Relaxed point defects in LiBiO3 (C2/m)

Each is one defect in a periodic cell, named by the atoms that it adds and removes. Nearby atoms may have rearranged, and its site needn't be the most stable one. Unless it was free, the lattice is the bulk crystal's, which may come from another functional.

O in place of one Bi atom (Bi11Li12O37, charge -1, atomic moments summing to 1.7 μB), loosely relaxed in r2SCAN:
60
Lattice="0 -9.5177 0 8.3843 -4.7588 0.0223 -4.3093 0 9.6429" pbc="T T T"
Bi 5.675 -6.37 0.024
Bi 0.009 -3.403 0.042
Bi 5.594 -12.599 0.132
O 0.775 -7.928 0.84
O 3.792 -6.376 1.057
O 0.943 -1.652 1.06
O 3.438 -9.428 1.17
O 6.573 -7.832 1.215
O 3.77 -3.052 1.168
O 0.97 -4.661 1.28
O 6.35 -4.74 1.278
O 6.454 -11.131 1.354
Li -0.041 -9.632 1.63
Li 2.842 -4.729 1.636
Li 5.647 -9.429 1.683
Li 3.318 -9.483 3.133
Li 0.545 -4.768 3.081
Li 6.166 -4.749 3.202
O -0.122 -9.509 3.618
O 5.258 -12.616 3.729
O 2.448 -11.164 3.715
O 5.449 -9.501 3.661
O 2.409 -7.829 3.692
O -0.349 -6.395 3.75
O 5.239 -6.39 3.743
O 2.687 -4.756 3.655
O -0.345 -3.108 3.73
Bi 3.448 -12.664 4.824
Bi 0.631 -7.904 4.844
Bi 3.43 -6.363 4.845
Bi -2.153 -6.349 4.835
Bi -2.152 -3.135 4.825
Bi 0.647 -1.604 4.82
O 4.423 -11.161 5.932
O -1.178 -7.874 5.934
O 4.418 -7.876 5.933
O -1.155 -1.637 5.932
O 1.396 -9.517 6.012
O 1.636 -6.412 5.957
O 4.202 -4.754 6.048
O -1.371 -4.738 6.017
O 1.666 -3.075 5.967
Li -2.088 -9.52 6.463
Li 0.76 -4.731 6.53
Li 3.532 -9.533 6.598
Li 1.212 -9.489 8.021
Li 4.118 -4.885 8.038
Li -1.568 -4.664 7.997
O -2.35 -6.388 8.278
O -2.266 -9.501 8.383
O 3.088 -9.393 8.413
O 0.314 -7.808 8.49
O 0.647 -4.675 8.492
O -2.507 -3.073 8.478
O 0.292 -11.142 8.599
O 3.15 -6.444 8.622
O 3.299 -12.679 8.795
Bi -1.514 -7.836 9.525
O -4.302 -7.118 9.626
Bi -1.588 -1.603 9.638

O in place of one Bi atom (Bi11Li12O37, charge -3), loosely relaxed in r2SCAN:
60
Lattice="0 -9.5177 0 8.3843 -4.7588 0.0223 -4.3093 0 9.6429" pbc="T T T"
Bi 0.029 -3.323 0.034
Bi 5.561 -6.429 0.059
O -0.116 -6.634 0.911
O 0.961 -1.564 1.024
O 3.71 -6.39 1.137
O 3.989 -2.946 1.095
O 3.39 -9.358 1.163
O 0.661 -7.863 1.15
O 6.549 -7.888 1.226
O 6.29 -4.8 1.205
O 6.926 -11.548 1.349
O 1.11 -4.399 1.351
Li -0.12 -9.618 1.574
Li 5.665 -9.503 1.611
Li 2.954 -4.596 1.621
Li 3.304 -9.504 3.095
Li 0.616 -4.733 3.084
Li 6.077 -4.723 3.103
O 5.457 -9.57 3.615
O -0.155 -9.513 3.589
O 2.404 -7.839 3.667
O 5.222 -6.416 3.697
O 2.705 -4.735 3.682
O -0.371 -3.108 3.669
O 5.212 -12.633 3.819
O 2.465 -11.186 3.759
O -0.356 -6.347 3.807
Bi 0.627 -7.915 4.803
Bi 6.217 -7.928 4.783
Bi 3.426 -6.382 4.817
Bi 0.614 -1.606 4.779
Bi -2.174 -6.374 4.892
Bi 3.411 -12.678 4.955
O -1.165 -7.915 5.919
O 4.413 -7.917 5.876
O 1.639 -6.445 5.943
O 1.531 -3.13 5.915
O -1.196 -1.655 5.879
O 4.41 -11.163 5.998
O 1.369 -9.525 5.978
O -1.415 -4.732 6.014
O 4.215 -4.819 6.051
Li -2.099 -9.545 6.521
Li 0.733 -4.81 6.594
Li 3.617 -9.545 6.75
Li 1.26 -9.39 8.024
Li 4.015 -4.872 8.085
Li -1.561 -4.715 8.077
O 3.011 -12.845 8.232
O -2.405 -6.363 8.271
O -2.33 -9.492 8.418
O 3.113 -9.362 8.485
O 0.427 -4.794 8.488
O -2.459 -3.03 8.477
O 0.347 -11.013 8.578
O 0.232 -7.868 8.576
O 3.074 -6.443 8.657
Bi 1.446 -12.66 9.447
Bi -1.714 -7.731 9.518
Bi -1.516 -11.076 9.642

O in place of one Bi atom (Bi11Li12O37, charge +2, atomic moments summing to 0.8 μB), loosely relaxed in r2SCAN:
60
Lattice="0 -9.5177 0 8.3843 -4.7588 0.0223 -4.3093 0 9.6429" pbc="T T T"
Bi 5.647 -12.615 0.141
Bi 2.753 -1.668 0.055
O 0.314 -8.311 0.443
O 3.614 -6.371 0.869
O -0.338 -5.964 0.855
O 6.562 -7.718 1.068
O 0.913 -1.872 1.061
O 3.338 -9.422 1.152
O 3.853 -3.04 1.214
O 6.255 -4.763 1.303
O 6.786 -10.92 1.376
O 0.252 -4.888 1.393
Li 5.669 -9.209 1.822
Li 3.118 -4.758 1.801
Li -0.175 -0.447 1.792
Li 3.292 -9.483 3.193
Li 6.146 -4.745 3.301
Li 0.586 -4.764 3.392
O 2.65 -4.744 3.641
O 5.256 -12.568 3.685
O 2.441 -11.172 3.709
O -0.159 -9.547 3.67
O 5.423 -9.491 3.701
O 2.378 -7.829 3.663
O -0.352 -6.438 3.727
O 5.218 -6.434 3.693
O -0.356 -3.096 3.739
Bi 3.469 -12.655 4.81
Bi -2.137 -6.354 4.837
Bi 3.417 -6.38 4.81
Bi 0.625 -7.925 4.859
Bi -2.156 -3.127 4.856
Bi 0.655 -1.627 4.859
O 1.635 -6.408 5.937
O 4.263 -4.766 5.944
O 4.487 -11.231 6.023
O 1.435 -9.528 6.002
O -1.177 -7.867 5.97
O 4.426 -7.83 5.982
O -1.332 -4.751 5.997
O 1.716 -3.078 5.998
O -1.131 -1.68 5.995
Li -2.061 -9.553 6.352
Li 3.539 -9.549 6.497
Li 0.772 -4.727 6.468
Li 4.169 -4.93 7.809
Li 1.276 -9.483 7.938
Li -1.495 -4.692 7.897
O -2.251 -9.626 8.328
O 3.142 -9.434 8.349
O 0.337 -7.84 8.417
O -2.492 -6.298 8.533
O 3.08 -6.275 8.512
O 0.614 -4.614 8.46
O -2.436 -3.183 8.543
O 0.401 -11.082 8.721
O 3.643 -12.875 9.077
Bi -1.499 -7.951 9.349
Bi 3.976 -7.961 9.394
Bi 1.258 -6.31 9.559

O in place of one Bi atom (Bi11Li12O37, charge -2, atomic moments summing to 0.9 μB), loosely relaxed in r2SCAN:
60
Lattice="0 -9.5177 0 8.3843 -4.7588 0.0223 -4.3093 0 9.6429" pbc="T T T"
O 8.383 -11.864 0.022
Bi 5.684 -6.357 0.038
Bi 0.002 -3.423 0.005
Bi 5.584 -12.56 0.225
O 0.786 -7.932 0.844
O 3.799 -6.379 1.05
O 0.925 -1.664 1.048
O 3.401 -9.393 1.133
O 6.573 -7.848 1.205
O 3.707 -3.058 1.174
O 6.352 -4.757 1.305
O 0.956 -4.653 1.286
O 6.416 -11.191 1.428
Li -0.044 -9.64 1.603
Li 2.812 -4.745 1.609
Li 5.68 -9.473 1.658
Li 3.32 -9.473 3.087
Li 0.534 -4.759 3.058
Li 6.174 -4.751 3.202
O -0.105 -9.502 3.614
O 2.451 -11.156 3.71
O 5.454 -9.498 3.657
O 2.417 -7.829 3.703
O 2.683 -4.757 3.655
O -0.345 -3.098 3.723
O 5.254 -12.638 3.76
O -0.339 -6.385 3.76
O 5.238 -6.385 3.752
Bi 3.44 -12.661 4.821
Bi 0.639 -7.897 4.848
Bi -2.149 -6.351 4.832
Bi -2.147 -3.14 4.82
Bi 0.648 -1.6 4.812
Bi 3.425 -6.354 4.851
O 4.419 -11.152 5.921
O -1.174 -7.89 5.914
O 4.424 -7.862 5.93
O -1.156 -1.631 5.918
O 1.396 -9.52 6.008
O 1.635 -6.404 5.964
O -1.372 -4.735 6.014
O 1.659 -3.075 5.959
O 4.186 -4.748 6.054
Li -2.096 -9.522 6.467
Li 3.549 -9.52 6.621
Li 0.76 -4.721 6.578
Li -1.582 -4.704 8.013
Li 1.262 -9.495 8.053
Li 4.113 -4.873 8.061
O -2.315 -6.421 8.232
O -2.278 -9.515 8.362
O 3.118 -9.415 8.393
O 0.374 -7.816 8.491
O 0.674 -4.632 8.531
O -2.5 -3.09 8.465
O 0.278 -11.133 8.619
O 3.155 -6.418 8.63
O 3.285 -12.676 8.805
Bi -1.505 -7.801 9.438
Bi -1.61 -1.599 9.63

Li in place of one O atom (Bi12Li13O35, charge +1), loosely relaxed in r2SCAN:
60
Lattice="0 -9.5177 0 8.3843 -4.7588 0.0223 -4.3093 0 9.6429" pbc="T T T"
Bi 0.021 -3.192 0.151
Bi 2.8 -11.143 0.264
Li -0.041 -9.634 0.731
O 0.946 -7.918 1.045
O 6.542 -7.899 1.137
O 3.797 -6.4 1.07
O 6.656 -11.267 1.155
O 0.755 -4.874 1.242
O 6.344 -4.715 1.234
O 3.862 -3.187 1.214
O 3.621 -9.457 1.281
O 0.967 -1.689 1.325
Li 2.763 -4.816 1.592
Li 5.723 -9.572 1.796
Li 7.125 -12.437 2.605
Li 5.271 -4.874 2.845
Li 0.583 -4.97 3.222
Li 3.468 -9.447 3.281
O 2.741 -11.207 3.493
O 2.861 -4.843 3.545
O 5.189 -6.628 3.598
O -0.333 -3.329 3.634
O 5.451 -12.669 3.791
O 5.532 -9.643 3.767
O -0.313 -6.69 3.936
O 2.315 -7.904 3.953
Bi 0.662 -1.528 4.368
Bi 3.472 -12.662 4.731
Bi 3.522 -6.413 4.838
Bi -2.054 -3.199 4.807
Bi -2.144 -6.42 5.067
Bi 0.76 -7.815 5.417
O 1.615 -2.974 5.659
O -1.115 -1.66 5.771
O 4.277 -4.756 5.942
O 4.403 -11.261 6.047
O 4.508 -7.884 5.977
O 1.791 -6.203 6.138
O -1.306 -4.793 6.107
O 1.485 -9.551 6.176
O -1.183 -7.944 6.199
Li 0.744 -4.52 6.449
Li 3.523 -9.535 6.52
Li -2.053 -9.706 6.556
Li 3.86 -4.758 7.771
Li -1.539 -4.718 8.034
Li 1.232 -9.596 8.078
O 0.546 -4.766 8.435
O 3.059 -12.65 8.505
O 3.326 -9.495 8.517
O 0.343 -7.86 8.493
O -2.452 -6.429 8.503
O -2.299 -9.606 8.6
O 0.219 -11.148 8.656
O -2.471 -3.123 8.748
O 3.234 -6.268 8.805
Bi 4.108 -11.153 9.571
Bi -1.482 -7.942 9.625
Bi 1.302 -6.379 9.639
Bi 1.258 -3.152 9.602

Li in place of one O atom (Bi12Li13O35, charge -1), loosely relaxed in r2SCAN:
60
Lattice="0 -9.5177 0 8.3843 -4.7588 0.0223 -4.3093 0 9.6429" pbc="T T T"
Bi 5.603 -12.705 0.054
Bi 2.808 -7.95 0.102
Bi 0.017 -6.398 0.102
Bi 2.817 -11.155 0.174
Li -0.058 -9.509 0.933
O 6.548 -7.875 1.023
O 3.858 -6.393 1.064
O 6.592 -11.225 1.201
O 1.002 -7.907 1.224
O 6.323 -4.914 1.213
O 0.767 -4.754 1.247
O 3.822 -3.229 1.19
O 0.905 -1.677 1.165
O 3.631 -9.52 1.291
Li 2.762 -4.839 1.624
Li 5.739 -9.542 1.828
Li 6.757 -6.791 2.531
Li 5.215 -4.691 2.827
Li 0.534 -4.625 3.219
Li 3.517 -9.444 3.285
O 2.637 -11.142 3.574
O 2.887 -4.733 3.563
O 5.296 -12.551 3.727
O 2.66 -7.772 3.694
O -0.537 -3.066 3.659
O 5.464 -9.43 3.819
O 5.369 -6.386 3.802
O -0.348 -6.191 3.816
Bi 0.689 -10.936 4.661
Bi 3.471 -12.578 4.793
Bi 0.713 -7.88 4.817
Bi -2.112 -6.337 4.894
Bi 3.509 -6.32 4.865
Bi -2.091 -3.114 5.078
O 1.581 -3.059 5.714
O 1.68 -6.354 5.932
O 4.448 -11.152 6.01
O -1.176 -7.807 6.019
O 4.235 -4.68 6.015
O -1.103 -1.596 6.042
O 1.605 -9.492 6.117
O 4.456 -7.761 6.113
O -1.341 -4.753 6.168
Li 0.721 -4.687 6.39
Li -2.011 -9.473 6.543
Li 3.502 -9.504 6.512
Li 1.2 -9.601 7.943
Li 4.048 -4.761 7.883
Li -1.53 -4.801 8.061
O 0.538 -4.722 8.385
O 3.326 -9.598 8.507
O 0.222 -7.956 8.493
O 3.159 -6.386 8.523
O -2.318 -9.558 8.6
O -2.496 -6.446 8.639
O -2.409 -3.14 8.625
O 3.167 -12.772 8.726
O 0.297 -11.187 8.665
Bi 1.259 -6.414 9.429
Bi -4.277 -3.194 9.584

Li in place of one O atom (Bi12Li13O35, charge -3), loosely relaxed in r2SCAN:
60
Lattice="0 -9.5177 0 8.3843 -4.7588 0.0223 -4.3093 0 9.6429" pbc="T T T"
Bi 5.6 -6.273 0.038
Bi 8.347 -11.045 0.062
Bi 2.775 -7.807 0.544
O 3.845 -3.098 0.886
O 6.395 -11.055 0.968
O 6.395 -4.539 1.098
O 1.019 -1.634 1.122
O 6.668 -7.707 1.191
O 0.727 -4.646 1.219
O 3.732 -9.739 1.324
O 3.977 -6.097 1.272
Li -0.011 -9.577 1.58
O 0.314 -7.614 1.599
Li 5.657 -9.389 1.716
Li 3.04 -4.577 1.701
Li 6.672 -12.391 2.281
Li 0.86 -4.509 3.078
Li 6.156 -5.027 3.192
Li 3.55 -9.653 3.252
O -0.233 -9.893 3.47
O 2.699 -7.928 3.54
O 2.723 -4.766 3.591
O 5.347 -12.796 3.698
O 2.495 -11.299 3.681
O 5.486 -9.465 3.672
O 5.279 -6.495 3.818
O -0.291 -3.348 3.888
Bi 0.611 -8.016 4.477
Bi 3.55 -12.731 4.802
Bi 3.431 -6.452 4.808
Bi 0.657 -1.712 4.81
Bi -2.17 -3.254 4.933
Bi -1.958 -6.483 5.037
O 1.583 -6.379 5.73
O 1.487 -9.537 5.803
O -1.139 -1.717 5.944
O 4.502 -11.255 5.955
O 4.365 -7.909 6.027
O 4.214 -4.827 6.014
O 1.736 -3.127 5.96
O -1.011 -8.124 6.066
O -1.374 -4.683 6.252
Li 0.71 -4.778 6.394
Li 3.488 -9.597 6.492
Li -2.003 -9.586 6.603
Li 0.935 -9.259 7.748
Li 4.075 -4.7 7.97
Li -1.589 -4.736 8.122
O 0.245 -11.064 8.323
O 0.547 -4.751 8.33
O 3.147 -12.527 8.441
O 3.268 -9.436 8.482
O 3.083 -6.314 8.542
O -2.507 -3.045 8.521
O -2.357 -9.467 8.558
O -2.535 -6.318 8.738
O 0.223 -7.804 8.817
Bi 1.263 -12.569 9.33
Bi -1.499 -11.017 9.613
Bi 4.088 -7.829 9.631

Li in place of one Bi atom (Bi11Li13O36, charge -4), loosely relaxed in r2SCAN:
60
Lattice="0 -9.5177 0 8.3843 -4.7588 0.0223 -4.3093 0 9.6429" pbc="T T T"
Bi 5.769 -12.557 0.015
Li 8.375 -11.125 0.022
Bi 2.616 -7.795 0.007
Bi 0.002 -3.31 0.006
Bi 5.581 -6.363 0.068
O 0.944 -7.924 1.14
O 3.827 -3.098 1.05
O 0.996 -1.667 1.055
O 6.545 -11.123 1.198
O 3.554 -9.502 1.15
O 6.568 -7.843 1.213
O 3.783 -6.389 1.191
O 0.905 -4.685 1.212
O 6.375 -4.77 1.251
Li 0.068 -9.533 1.539
Li 5.644 -9.54 1.568
Li 2.821 -4.706 1.557
Li 3.326 -9.528 3.04
Li 0.54 -4.792 3.006
Li 6.159 -4.757 3.117
O -0.116 -9.546 3.611
O 5.46 -9.528 3.647
O 2.452 -7.861 3.691
O -0.357 -6.414 3.718
O 2.681 -4.748 3.655
O -0.333 -3.133 3.74
O 5.235 -12.659 3.773
O 2.462 -11.173 3.762
O 5.262 -6.401 3.75
Bi 0.645 -7.924 4.786
Bi -2.153 -6.377 4.823
Bi 3.436 -6.374 4.824
Bi -2.151 -3.17 4.818
Bi 0.639 -1.613 4.841
Bi 3.437 -12.682 4.887
O -1.158 -7.903 5.894
O 4.412 -7.901 5.912
O 1.62 -6.42 5.913
O -1.183 -1.648 5.918
O 4.441 -11.177 5.956
O 1.395 -9.511 6.012
O -1.378 -4.768 6.015
O 1.62 -3.108 5.968
O 4.192 -4.793 6.058
Li -2.081 -9.52 6.549
Li 0.753 -4.774 6.627
Li 3.561 -9.55 6.679
Li 1.26 -9.458 8.117
Li -1.559 -4.768 8.098
Li 4.013 -4.763 8.139
O -2.296 -9.526 8.415
O 3.124 -12.678 8.511
O 0.298 -11.142 8.477
O 3.178 -9.45 8.468
O -2.457 -6.358 8.462
O 0.522 -4.743 8.516
O -2.496 -3.079 8.455
O 0.251 -7.855 8.614
O 3.087 -6.424 8.619
Bi -1.501 -1.605 9.598

Li in place of one Bi atom (Bi11Li13O36, charge -3, atomic moments summing to 0.8 μB), loosely relaxed in r2SCAN:
60
Lattice="0 -9.5177 0 8.3843 -4.7588 0.0223 -4.3093 0 9.6429" pbc="T T T"
Li 8.379 -11.001 0.031
Bi 0.001 -3.307 0.002
Bi 5.771 -12.554 0.147
Bi 5.571 -6.372 0.067
O 0.76 -7.975 0.881
O 0.998 -1.669 1.042
O 3.475 -9.445 1.128
O 3.729 -6.415 1.138
O 3.809 -3.083 1.106
O 6.558 -7.838 1.209
O 0.882 -4.705 1.202
O 6.535 -11.074 1.252
O 6.341 -4.795 1.305
Li 0.008 -9.599 1.537
Li 2.798 -4.72 1.545
Li 5.602 -9.492 1.586
Li 3.296 -9.515 3.047
Li 0.494 -4.794 2.999
Li 6.174 -4.774 3.174
O -0.107 -9.542 3.628
O 2.679 -4.767 3.641
O 5.257 -12.657 3.75
O 2.45 -11.179 3.734
O 5.453 -9.52 3.654
O 2.415 -7.86 3.693
O -0.347 -6.426 3.741
O 5.249 -6.409 3.746
O -0.331 -3.126 3.741
Bi 3.449 -12.689 4.833
Bi 0.634 -7.932 4.839
Bi -2.154 -6.372 4.822
Bi 3.43 -6.381 4.821
Bi -2.152 -3.165 4.82
Bi 0.65 -1.62 4.844
O 4.431 -11.19 5.935
O -1.179 -7.901 5.914
O 4.41 -7.891 5.918
O 1.635 -6.425 5.939
O -1.167 -1.656 5.923
O 1.401 -9.528 6.027
O -1.373 -4.762 6.01
O 4.186 -4.787 6.04
O 1.662 -3.105 5.97
Li -2.093 -9.539 6.491
Li 0.785 -4.76 6.622
Li 3.592 -9.554 6.676
Li 1.279 -9.47 8.119
Li 4.071 -4.83 8.132
Li -1.522 -4.724 8.077
O -2.26 -9.549 8.359
O -2.45 -6.31 8.42
O 0.352 -11.169 8.535
O 3.194 -9.467 8.472
O 0.601 -4.682 8.54
O -2.485 -3.077 8.457
O 0.266 -7.84 8.557
O 3.082 -6.423 8.628
O 3.315 -12.72 8.778
Bi -1.692 -7.795 9.523
Bi -1.495 -1.612 9.597

Bi in place of one O atom (Bi13Li12O35, charge +1), loosely relaxed in r2SCAN:
60
Lattice="0 -9.5177 0 8.3843 -4.7588 0.0223 -4.3093 0 9.6429" pbc="T T T"
Bi -0.025 -6.363 0.139
Bi -0.024 -3.144 0.098
Bi 2.758 -1.604 0.095
Bi 2.775 -7.901 0.228
Li 0.043 -9.516 0.469
O 3.767 -3.218 1.045
O 6.494 -11.199 1.125
O 6.505 -7.846 1.113
O 3.825 -6.292 1.179
O 6.194 -4.718 1.226
O 0.946 -1.624 1.203
O 3.63 -9.551 1.276
O 0.921 -7.902 1.271
O 0.655 -4.742 1.339
Li 2.531 -4.783 1.358
Li 5.711 -9.517 1.779
Li 4.447 -4.561 2.299
Li 3.591 -9.543 3.274
Li 0.562 -4.77 3.256
Bi -1.472 -9.369 3.435
O 5.304 -12.677 3.53
O 2.905 -4.722 3.515
O 2.883 -7.771 3.559
O 2.649 -11.149 3.74
O 5.547 -9.522 3.74
O -0.319 -6.441 3.698
O 5.536 -6.24 3.738
O -0.27 -3.19 3.866
Bi 3.516 -12.634 4.815
Bi 1.06 -7.983 4.79
Bi -2.006 -6.397 4.831
Bi 3.646 -6.318 4.766
Bi -1.985 -3.218 4.963
Bi 0.79 -11.068 5.093
O -1.288 -8.287 5.509
O 4.552 -7.814 5.946
O 1.837 -6.343 5.855
O 4.622 -11.267 5.977
O 4.344 -4.722 5.956
O 1.796 -3.151 6.033
O -1.28 -4.883 6.13
O -1.209 -1.718 6.144
O 1.79 -9.472 6.299
Li 0.772 -4.8 6.405
Li 3.681 -9.538 6.597
Li -2.086 -9.589 6.695
Li 3.731 -4.752 7.702
Li -1.579 -4.773 8.022
Li 1.261 -9.459 8.092
O 0.545 -4.759 8.378
O 0.217 -11.115 8.54
O 3.344 -9.522 8.574
O 0.163 -7.845 8.568
O 3.176 -12.736 8.709
O -2.403 -9.476 8.671
O 3.146 -6.265 8.717
O -2.528 -3.133 8.656
O -2.485 -6.357 8.782
Bi 1.245 -12.629 9.526
Bi 1.236 -6.372 9.591

Bi in place of one O atom (Bi13Li12O35, charge +3), loosely relaxed in r2SCAN:
60
Lattice="0 -9.5177 0 8.3843 -4.7588 0.0223 -4.3093 0 9.6429" pbc="T T T"
Bi 5.606 -12.656 0.17
O 6.65 -7.877 1.03
O 3.829 -6.498 1.12
O 0.87 -4.746 1.074
O 0.978 -1.712 1.105
O 6.777 -11.135 1.18
O 3.506 -9.491 1.183
O 1.033 -7.589 1.222
O 3.769 -3.01 1.226
O 6.385 -4.783 1.282
Li 5.648 -9.451 1.697
Li 3.236 -4.776 1.673
Li 0.104 -9.535 1.835
Li 1.235 -2.969 2.501
Bi 0.731 -6.031 2.861
Li 3.275 -9.582 3.16
Li 6.075 -4.908 3.265
O 2.541 -4.938 3.543
O 5.297 -9.51 3.598
O 5.041 -12.878 3.7
O 2.255 -11.318 3.707
O -0.36 -3.156 3.7
O 2.06 -7.78 3.84
O 5.123 -6.512 3.771
O -0.14 -9.484 3.915
Bi 6.204 -11.267 4.687
Bi 6.147 -8.04 4.828
Bi 3.38 -6.458 4.937
Bi 3.375 -3.207 4.871
Bi 0.528 -1.732 4.975
Bi 0.57 -8.146 5.47
O 4.45 -11.258 5.871
O 1.449 -6.32 5.937
O 4.301 -7.971 5.981
O -1.432 -4.799 5.978
O 1.617 -3.187 6.015
O -1.278 -1.781 6
O 4.074 -4.841 6.058
O -1.306 -7.995 6.188
O 1.508 -9.764 6.258
Li 3.563 -9.669 6.439
Li -2.237 -9.669 6.522
Li 0.584 -4.708 6.593
Li -1.614 -4.734 7.905
Li 3.933 -4.756 7.992
Li 1.309 -9.584 8.201
O 3.329 -9.507 8.366
O -2.47 -6.466 8.418
O 3.044 -6.393 8.433
O -2.385 -9.511 8.521
O 0.354 -7.863 8.471
O -2.488 -3.059 8.462
O 3.027 -12.673 8.557
O 0.351 -11.177 8.637
O 0.479 -4.705 8.591
Bi 4.09 -11.136 9.408
Bi 4.073 -7.86 9.486
Bi -1.454 -7.911 9.566
Bi 1.306 -6.346 9.639
Bi -1.503 -1.598 9.629

Bi in place of one O atom (Bi13Li12O35, charge +2, atomic moments summing to 0.9 μB), loosely relaxed in r2SCAN:
60
Lattice="0 -9.5177 0 8.3843 -4.7588 0.0223 -4.3093 0 9.6429" pbc="T T T"
Bi 5.553 -6.356 0.015
Bi -0.008 -3.103 0.017
Bi -0.03 -6.322 0.201
Bi 2.772 -7.869 0.304
Li -0.001 -9.473 0.575
O 3.792 -3.134 1.02
O 6.442 -11.139 1.084
O 6.57 -7.815 1.137
O 0.985 -1.612 1.121
O 3.81 -6.243 1.207
Li 2.545 -4.737 1.199
O 6.214 -4.711 1.24
O 3.629 -9.583 1.259
O 0.66 -4.66 1.325
O 0.931 -7.854 1.352
Li 5.683 -9.466 1.721
Li 4.439 -4.51 2.294
Li 3.528 -9.677 3.277
Li 0.677 -4.62 3.272
O 2.929 -7.852 3.497
O 2.889 -4.724 3.53
O 5.309 -12.751 3.587
O 5.371 -6.451 3.581
O 5.576 -9.558 3.667
O -0.209 -6.339 3.673
Bi -1.555 -0.122 3.69
O -0.157 -2.964 4.039
O 2.367 -11.147 4.11
Bi 1.015 -8.092 4.472
Bi 3.534 -12.68 4.842
Bi -1.945 -6.403 4.761
Bi 3.579 -6.378 4.765
Bi -2.031 -3.224 4.858
O -1.182 -8.175 5.532
O 1.76 -6.576 5.747
O -1.383 -1.298 5.691
Bi 0.833 -11.311 5.756
O 4.665 -11.263 5.918
O 4.58 -7.845 5.943
O 4.409 -4.802 5.912
O -1.27 -4.821 6.064
O 1.671 -9.423 6.258
O 1.993 -3.512 6.258
Li 0.777 -5.07 6.458
Li 3.674 -9.532 6.56
Li -2.112 -9.324 6.739
Li 3.734 -4.707 7.685
Li -1.596 -4.798 7.972
Li 1.283 -9.335 8.126
O 0.253 -11.2 8.337
O 0.518 -4.779 8.412
O 3.355 -9.518 8.553
O 3.098 -6.274 8.644
O -2.494 -3.112 8.567
O -2.38 -9.403 8.661
O 0.158 -7.834 8.656
O 3.232 -12.722 8.78
O -2.491 -6.325 8.847
Bi 1.277 -12.65 9.524
Bi -1.536 -11.087 9.638

Bi in place of one O atom (Bi13Li12O35, charge +4, atomic moments summing to 0.8 μB), loosely relaxed in r2SCAN:
60
Lattice="0 -9.5177 0 8.3843 -4.7588 0.0223 -4.3093 0 9.6429" pbc="T T T"
Bi 5.614 -6.351 0.026
Bi 5.62 -12.652 0.176
O 6.654 -7.89 1.047
O 3.823 -6.495 1.144
O 0.894 -4.757 1.058
O 0.987 -1.701 1.104
O 6.839 -11.137 1.165
O 3.518 -9.494 1.196
O 1.017 -7.579 1.186
O 3.786 -3.005 1.24
O 6.387 -4.773 1.299
Li 3.196 -4.77 1.633
Li 5.679 -9.509 1.673
Li 0.094 -9.518 1.773
Li 1.217 -2.947 2.496
Bi 0.654 -6.025 2.773
Li 3.236 -9.61 3.131
Li 6.1 -4.856 3.259
O 2.53 -4.934 3.52
O 5.414 -9.619 3.625
O 2.25 -11.322 3.724
O 5.152 -6.515 3.707
O -0.35 -3.149 3.703
O 5.094 -12.747 3.767
O 2.063 -7.773 3.761
O -0.15 -9.499 3.911
Bi 6.17 -8.022 4.785
Bi 3.392 -6.474 4.856
Bi 3.32 -3.243 4.864
Bi 6.065 -11.226 4.977
Bi 0.526 -1.731 5.006
Bi 0.605 -8.135 5.387
O 4.312 -8.011 5.882
O 1.51 -6.359 5.942
O 4.287 -11.294 6.024
O 4.095 -4.862 6
O -1.411 -4.797 6.003
O 1.585 -3.217 6.02
O -1.289 -1.809 6.011
O -1.283 -7.966 6.165
O 1.472 -9.743 6.261
Li -2.245 -9.695 6.532
Li 3.466 -9.629 6.458
Li 0.645 -4.759 6.647
Li 3.93 -4.767 7.973
Li -1.551 -4.709 8.008
Li 1.287 -9.548 8.207
O 3.319 -9.481 8.362
O -2.435 -6.457 8.397
O 3.035 -6.385 8.449
O 3.016 -12.694 8.533
O -2.362 -9.501 8.513
O 0.344 -7.842 8.48
O -2.487 -3.06 8.472
O 0.367 -11.168 8.649
O 0.477 -4.708 8.614
Bi 4.093 -11.144 9.324
Bi 4.069 -7.847 9.493
Bi -1.49 -11.112 9.633
Bi -1.445 -7.911 9.585

Bi in place of one Li atom (Bi13Li11O36, charge +4), loosely relaxed in r2SCAN:
60
Lattice="0 -9.5177 0 8.3843 -4.7588 0.0223 -4.3093 0 9.6429" pbc="T T T"
Bi 5.532 -12.638 0.047
Bi 0 -6.308 0.025
O 6.582 -11.162 1.12
O 3.551 -9.519 1.106
O 6.583 -7.878 1.08
O 3.761 -6.442 1.081
O 3.739 -3.069 1.092
O 0.786 -4.74 1.188
O 1.084 -1.71 1.23
O 1.107 -7.796 1.272
Bi -0.097 -9.509 1.355
O 6.172 -4.78 1.427
Li 5.678 -9.507 1.739
Li 2.864 -4.761 1.711
Li 3.376 -9.511 3.203
Li 0.595 -4.744 3.231
Li 6.022 -4.769 3.435
O -0.2 -9.513 3.469
O 5.211 -12.561 3.64
O 2.637 -4.762 3.64
O 2.396 -11.159 3.707
O 5.432 -9.513 3.656
O 2.406 -7.87 3.718
O 5.209 -6.477 3.664
O -0.349 -6.42 3.685
O -0.361 -3.087 3.695
Bi 3.444 -12.66 4.783
Bi 6.216 -11.123 4.813
Bi 6.214 -7.914 4.836
Bi 3.444 -6.372 4.806
Bi 0.653 -7.838 4.868
Bi 0.649 -1.673 4.87
O 1.373 -9.516 5.948
O -1.179 -7.914 5.878
O 4.269 -4.754 5.928
O -1.175 -1.609 5.898
O 4.438 -11.21 5.96
O 4.432 -7.835 5.981
O 1.695 -6.42 6.017
O -1.373 -4.766 5.99
O 1.701 -3.093 6.007
Li -2.125 -9.519 6.432
Li 3.529 -9.532 6.396
Li 0.732 -4.754 6.458
Li 3.976 -4.737 7.773
Li 1.235 -9.518 7.901
Li -1.67 -4.766 7.897
O 0.347 -11.209 8.437
O 3.307 -9.532 8.426
O 0.323 -7.827 8.416
O -2.397 -9.511 8.491
O -2.573 -6.466 8.526
O 0.589 -4.748 8.501
O -2.557 -3.05 8.503
O 3.273 -6.07 9.023
O 3.286 -12.982 9.099
Bi -1.451 -7.92 9.542
Bi -1.45 -1.593 9.529
Bi 4.072 -7.957 9.641
Bi 1.233 -6.401 9.646
